Relaxed crystal structures

SbClF8 (P-1), relaxed in r2SCAN+rVV10:
{"group": "P-1", "cell": {"a": 5.502, "b": 10.275, "c": 4.981, "alpha": 95.82, "beta": 92.93, "gamma": 91.58}, "sites": [["Sb", "1a", 0, 0, 0], ["Sb", "1c", 0, 0.5, 0], ["Cl", "2i", 0.3983, 0.2525, 0.427], ["F", "2i", 0.3092, 0.0632, 0.1781], ["F", "2i", 0.2109, 0.368, 0.1239], ["F", "2i", 0.0568, 0.1043, 0.7198], ["F", "2i", 0.8409, 0.1394, 0.1808], ["F", "2i", -0.0368, 0.3982, 0.6639], ["F", "2i", 0.7263, 0.4114, 0.1123], ["F", "2i", 0.5353, 0.1653, 0.6278], ["F", "2i", 0.4602, 0.388, 0.602]]}

SnClF (R-3), relaxed in r2SCAN+rVV10:
{"group": "R-3", "cell": {"a": 10.934, "c": 12.001}, "sites": [["Sn", "18f", 0.2127, -0.0416, 0.1061], ["F", "18f", 0.1832, 0.1478, 0.072], ["Cl", "18f", 0.451, 0.1542, 0.9998]]}

AuPClF3 (P21/m), relaxed in r2SCAN+rVV10:
{"group": "P2_1/m", "cell": {"a": 9.013, "b": 5.36, "c": 4.508, "beta": 98.86}, "sites": [["Au", "2e", 0.0624, 0.25, 0.1629], ["Cl", "2e", 0.8342, 0.25, 0.3318], ["P", "2e", 0.2948, 0.25, 0.0836], ["F", "2e", 0.34, 0.25, 0.7678], ["F", "4f", 0.3919, 0.4696, 0.2237]]}

AuPClF3 (P21/m), relaxed in r2SCAN+D4:
{"group": "P2_1/m", "cell": {"a": 9.077, "b": 5.42, "c": 4.568, "beta": 98.45}, "sites": [["Au", "2e", 0.0634, 0.25, 0.1661], ["Cl", "2e", 0.8345, 0.25, 0.3237], ["P", "2e", 0.2943, 0.25, 0.0884], ["F", "2e", 0.3392, 0.25, 0.7761], ["F", "4f", 0.3904, 0.4671, 0.2256]]}

AuClF (P-1), relaxed in r2SCAN+rVV10:
{"group": "P-1", "cell": {"a": 5.866, "b": 6.442, "c": 6.906, "alpha": 65.8, "beta": 82.62, "gamma": 80.74}, "sites": [["Au", "2i", 1.0304, 0.2379, 0.9262], ["Au", "2i", 0.2607, 0.8784, 0.4495], ["Cl", "2i", 0.3375, 0.1726, 0.1293], ["Cl", "2i", 0.2672, 0.62, 0.2998], ["F", "2i", 0.2508, 0.088, 0.5929], ["F", "2i", 0.2005, 0.635, 0.729]]}

Au3Cl3F4 (P-1), relaxed in r2SCAN+rVV10:
{"group": "P-1", "cell": {"a": 6.656, "b": 8.711, "c": 10.505, "alpha": 50.22, "beta": 110.19, "gamma": 84.94}, "sites": [["Au", "2i", 0.2652, 0.2151, 0.0617], ["Au", "2i", -0.0235, 0.0992, 0.3012], ["Au", "2i", -0.2083, 0.2615, -0.2725], ["Cl", "2i", 0.2589, 0.2311, 0.2724], ["Cl", "2i", 0.1756, 0.2213, -0.1741], ["Cl", "2i", 0.2278, -0.2593, 0.4934], ["F", "2i", -0.2736, 0.0022, 0.3206], ["F", "2i", -0.5372, 0.3045, -0.3617], ["F", "2i", -0.2465, 0.3894, 0.1541], ["F", "2i", -0.2144, 0.2722, -0.0949]]}

Au3Cl3F4 (P-1), relaxed in r2SCAN+rVV10:
{"group": "P-1", "cell": {"a": 10.244, "b": 7.965, "c": 6.929, "alpha": 86.29, "beta": 47.56, "gamma": 88.15}, "sites": [["Au", "2i", 0.1445, -0.0679, 0.1262], ["Au", "2i", -0.0742, 0.271, 0.0602], ["Au", "2i", 0.3109, -0.5031, 0.0768], ["Cl", "2i", 0.1962, 0.1471, -0.1605], ["Cl", "2i", 0.3501, -0.3801, -0.2714], ["Cl", "2i", -0.1293, 0.2958, -0.3597], ["F", "2i", 0.4644, 0.3188, -0.1464], ["F", "2i", -0.005, 0.4396, 0.1913], ["F", "2i", 0.8247, -0.0846, -0.3128], ["F", "2i", -0.2966, 0.6088, -0.3492]]}

Sb3O2ClF4 (P-1), relaxed in r2SCAN+rVV10:
{"group": "P-1", "cell": {"a": 4.539, "b": 8.51, "c": 13.713, "alpha": 51.52, "beta": 113.43, "gamma": 121.92}, "sites": [["Sb", "2i", 0.1195, 0.2072, 0.0154], ["Sb", "2i", -0.1427, -0.2753, 0.2899], ["Sb", "2i", 0.0763, 0.2048, 0.2825], ["O", "2i", -0.1343, -0.1228, 0.0984], ["O", "2i", 0.0876, 0.0451, 0.2222], ["Cl", "2i", -0.2541, -0.2282, 0.4516], ["F", "2i", 0.5729, 0.1847, 0.0921], ["F", "2i", -0.635, -0.3119, 0.2372], ["F", "2i", 0.515, 0.2001, 0.382], ["F", "2i", 0.3839, 0.4575, 0.1403]]}

Bi3O2ClF4 (P-1), relaxed in r2SCAN+rVV10:
{"group": "P-1", "cell": {"a": 4.297, "b": 8.206, "c": 13.523, "alpha": 54.95, "beta": 115.2, "gamma": 118.79}, "sites": [["Bi", "2i", 0.0181, 0.2063, 0.0227], ["Bi", "2i", -0.0988, -0.2868, 0.2876], ["Bi", "2i", 0.0446, 0.2216, 0.2871], ["O", "2i", -0.2029, -0.1324, 0.0885], ["O", "2i", 0.0978, 0.0417, 0.2318], ["Cl", "2i", -0.3199, -0.2177, 0.4451], ["F", "2i", 0.5943, 0.2263, 0.1032], ["F", "2i", -0.7236, -0.3651, 0.2419], ["F", "2i", 0.6223, 0.2971, 0.3532], ["F", "2i", 0.2774, 0.4546, 0.1217]]}

Sb3O2ClF4 (P-1), relaxed in r2SCAN+rVV10:
{"group": "P-1", "cell": {"a": 4.537, "b": 8.454, "c": 13.094, "alpha": 62.35, "beta": 114.12, "gamma": 122.54}, "sites": [["Sb", "2i", 0.1365, 0.2202, 0.0108], ["Sb", "2i", -0.0898, -0.152, 0.2654], ["Sb", "2i", 0.141, 0.2954, 0.2772], ["O", "2i", -0.1304, -0.0754, 0.0853], ["O", "2i", 0.1828, 0.1471, 0.2043], ["Cl", "2i", 0.652, 0.2965, 0.4357], ["F", "2i", 0.6308, 0.2466, 0.0782], ["F", "2i", -0.5922, -0.192, 0.2107], ["F", "2i", -0.127, -0.0225, 0.3682], ["F", "2i", 0.4952, 0.5268, 0.172]]}

C6Cl2F4 (C2/m), relaxed in r2SCAN+rVV10:
{"group": "C2/m", "cell": {"a": 8.857, "b": 7.56, "c": 4.982, "beta": 99.07}, "sites": [["C", "4i", 0.1094, 0, 0.8246], ["C", "8j", 0.0537, 0.158, 0.9129], ["Cl", "4i", 0.2425, 0, 0.6115], ["F", "8j", 0.1027, 0.3117, 0.8292]]}
